Relaxed structures: P63/mmc C(0001) on Pnma SrH2(001)

9 cells of C(0001) on 2 of SrH2(001), with [2-1-10] along [1-10]; the film is strained by +4.0% and −1.0% in the plane and +0.4% along its normal. The learned potential PET-MAD placed the film on the substrate, for up to three pairs of terminations. DFT then relaxed up to 6 Å on each side of the interface, with the rest of the substrate held and the rest of the film rigid, and the same atoms of each slab alone.

The interface (C72H40Sr20), relaxed in r2SCAN+rVV10:
132
Lattice="3.8313 6.319 0 -3.8313 6.319 0 0 0 43.2" pbc="T T F"
H -2.866 6.107 6.666
H 0.965 6.107 6.666
H -0.958 2.343 7.116
Sr -0.955 4.748 7.061
Sr 2.876 4.748 7.061
H -0.958 8.662 7.116
H 0.958 4.014 8.3
H 0.957 10.333 8.3
Sr 0.959 1.609 8.454
Sr 0.959 7.928 8.454
H -0.961 6.146 9.082
H 2.87 6.146 9.082
H -0.96 3.001 10.084
H -0.96 9.32 10.084
Sr -2.873 4.798 10.556
Sr 0.958 4.798 10.556
H -2.873 7.244 10.83
H 0.958 7.244 10.83
H -0.958 5.398 11.854
H 2.873 5.398 11.854
Sr -0.958 7.832 12.156
Sr 2.873 7.832 12.156
H 0.958 3.328 12.634
H 0.958 9.647 12.634
H -2.873 6.488 13.681
H 0.958 6.488 13.681
Sr -0.958 4.673 14.159
Sr -0.958 10.992 14.159
H -0.958 2.239 14.461
H -0.958 8.558 14.461
H 0.958 4.08 15.498
H 0.958 10.399 15.498
Sr 0.958 1.646 15.8
Sr 0.958 7.965 15.8
H -0.958 6.15 16.277
H 2.873 6.15 16.277
H -0.958 2.991 17.325
H -0.958 9.31 17.325
Sr -2.873 4.806 17.803
Sr 0.958 4.806 17.803
H -2.873 7.24 18.105
H 0.958 7.24 18.105
H -0.958 5.391 19.145
H 2.873 5.391 19.145
Sr -0.959 7.839 19.407
Sr 2.874 7.839 19.407
H 0.957 3.326 19.936
H 0.957 9.637 19.945
H -2.875 6.497 20.87
H 0.957 6.504 20.864
Sr -0.952 4.703 21.484
Sr -0.967 11.022 21.484
H -0.95 2.302 21.692
H -0.969 8.621 21.692
H 0.956 3.976 22.907
Sr -2.875 7.871 22.906
Sr 0.956 7.905 22.886
H 0.956 10.327 22.892
H -0.941 6.48 23.225
H 2.853 6.48 23.225
C -0.322 1.173 26.121
C 0.956 1.868 26.122
C -1.598 3.283 26.109
C 0.957 3.284 26.114
C -0.319 3.976 26.115
C 2.234 3.976 26.114
C -2.878 5.39 26.128
C -0.323 5.386 26.116
C 2.231 5.385 26.116
C -1.601 6.079 26.125
C 0.955 6.076 26.109
C 3.508 6.079 26.126
C -1.599 7.491 26.12
C 0.956 7.49 26.105
C -0.322 8.187 26.106
C 2.233 8.189 26.105
C -0.319 9.601 26.11
C 0.957 10.297 26.113
C 0.96 1.831 29.479
C -0.317 2.525 29.478
C -0.312 3.937 29.481
C 2.242 3.937 29.476
C -1.589 4.633 29.483
C 0.965 4.631 29.48
C -1.59 6.045 29.481
C 0.963 6.043 29.479
C 3.517 6.045 29.476
C -2.868 6.738 29.48
C -0.312 6.739 29.478
C 2.24 6.739 29.475
C -0.316 8.151 29.475
C 2.236 8.151 29.477
C -1.594 8.844 29.475
C 0.96 8.847 29.477
C 0.965 10.259 29.48
C -0.313 10.952 29.476
C -0.313 1.228 32.835
C 0.964 1.923 32.834
C -1.59 3.334 32.835
C 0.964 3.334 32.835
C -0.313 4.029 32.834
C 2.241 4.029 32.834
C -2.868 5.44 32.835
C -0.313 5.44 32.835
C 2.241 5.44 32.835
C -1.591 6.135 32.834
C 0.964 6.135 32.834
C 3.518 6.135 32.834
C -1.59 7.547 32.835
C 0.964 7.546 32.835
C -0.313 8.242 32.834
C 2.241 8.242 32.834
C -0.313 9.653 32.835
C 0.964 10.348 32.834
C 0.945 1.795 36.381
C -0.333 2.49 36.381
C -0.332 3.901 36.381
C 2.222 3.901 36.381
C -1.61 4.596 36.381
C 0.944 4.596 36.381
C -1.61 6.007 36.381
C 0.945 6.007 36.381
C 3.499 6.007 36.381
C -2.887 6.703 36.381
C -0.333 6.703 36.381
C 2.222 6.703 36.381
C -0.332 8.114 36.381
C 2.222 8.114 36.381
C -1.61 8.809 36.381
C 0.945 8.809 36.381
C 0.945 10.22 36.381
C -0.333 10.915 36.381

The strained slab of P63/mmc C(0001) alone (C72), relaxed in r2SCAN+rVV10:
72
Lattice="3.8313 6.319 0 -3.8313 6.319 0 0 0 24" pbc="T T F"
C -0.336 1.325 6.85
C -2.89 5.537 6.85
C -0.336 5.537 6.85
C 0.942 7.643 6.85
C -0.335 9.749 6.85
C 0.942 10.444 6.85
C 0.942 2.018 6.85
C -1.613 3.431 6.85
C 0.942 3.43 6.85
C -0.335 4.124 6.851
C 2.219 4.124 6.85
C 2.219 5.537 6.85
C -1.613 6.231 6.85
C 0.942 6.231 6.85
C 3.496 6.231 6.85
C -1.613 7.643 6.85
C -0.335 8.337 6.85
C 2.218 8.337 6.85
C 0.961 1.931 10.288
C -0.317 2.625 10.286
C -0.317 4.037 10.288
C 2.237 4.038 10.289
C -1.594 4.731 10.29
C 0.96 4.731 10.287
C -1.593 6.144 10.29
C 0.96 6.144 10.287
C 3.515 6.144 10.288
C -2.87 6.838 10.29
C -0.317 6.838 10.287
C 2.237 6.837 10.288
C 2.238 8.25 10.289
C -0.316 8.25 10.29
C -1.594 8.944 10.289
C 0.961 8.944 10.289
C 0.961 10.356 10.288
C -0.316 11.05 10.289
C -0.292 1.344 13.745
C 0.985 2.039 13.745
C -1.569 3.451 13.745
C 0.985 3.451 13.745
C -0.293 4.146 13.745
C 2.262 4.146 13.745
C -2.847 5.557 13.745
C -0.292 5.557 13.745
C 2.262 5.557 13.745
C -1.57 6.252 13.745
C 0.985 6.252 13.745
C 3.539 6.252 13.745
C -1.569 7.663 13.745
C 0.985 7.663 13.745
C -0.292 8.359 13.745
C 2.262 8.358 13.745
C -0.292 9.77 13.745
C 0.985 10.465 13.745
C 0.966 1.912 17.292
C -0.312 2.607 17.291
C -0.312 4.018 17.292
C 2.243 4.018 17.292
C -1.589 4.713 17.291
C 0.965 4.713 17.291
C -1.589 6.124 17.292
C 0.966 6.124 17.292
C 3.52 6.124 17.292
C -2.866 6.819 17.291
C -0.312 6.819 17.291
C 2.243 6.819 17.291
C -0.312 8.23 17.292
C 2.243 8.23 17.292
C -1.589 8.926 17.291
C 0.965 8.926 17.291
C 0.966 10.337 17.292
C -0.312 11.032 17.291
